Relaxed crystal structures

LaRhSeO6 (P312), relaxed in r2SCAN:
{"group": "P312", "cell": {"a": 5.089, "c": 5.146}, "sites": [["La", "1a", 0, 0, 0], ["Rh", "1d", "1/3", "2/3", 0.5], ["Se", "1f", "2/3", "1/3", 0.5], ["O", "6l", 0.3823, 0.0278, 0.2987]]}

Th2O2SeS (P4mm), relaxed in r2SCAN:
{"group": "P4mm", "cell": {"a": 4.005, "c": 6.951}, "sites": [["Th", "1a", 0, 0, 0.196], ["Th", "1b", 0.5, 0.5, 0.8101], ["O", "2c", 0.5, 0, 0.0021], ["S", "1b", 0.5, 0.5, 0.3573], ["Se", "1a", 0, 0, 0.6364]]}

Zr2O2SeS (P4mm), relaxed in r2SCAN:
{"group": "P4mm", "cell": {"a": 3.635, "c": 6.543}, "sites": [["Zr", "1a", 0, 0, 0.192], ["Zr", "1b", 0.5, 0.5, 0.8136], ["O", "2c", 0.5, 0, 0.0028], ["S", "1b", 0.5, 0.5, 0.3669], ["Se", "1a", 0, 0, 0.6272]]}
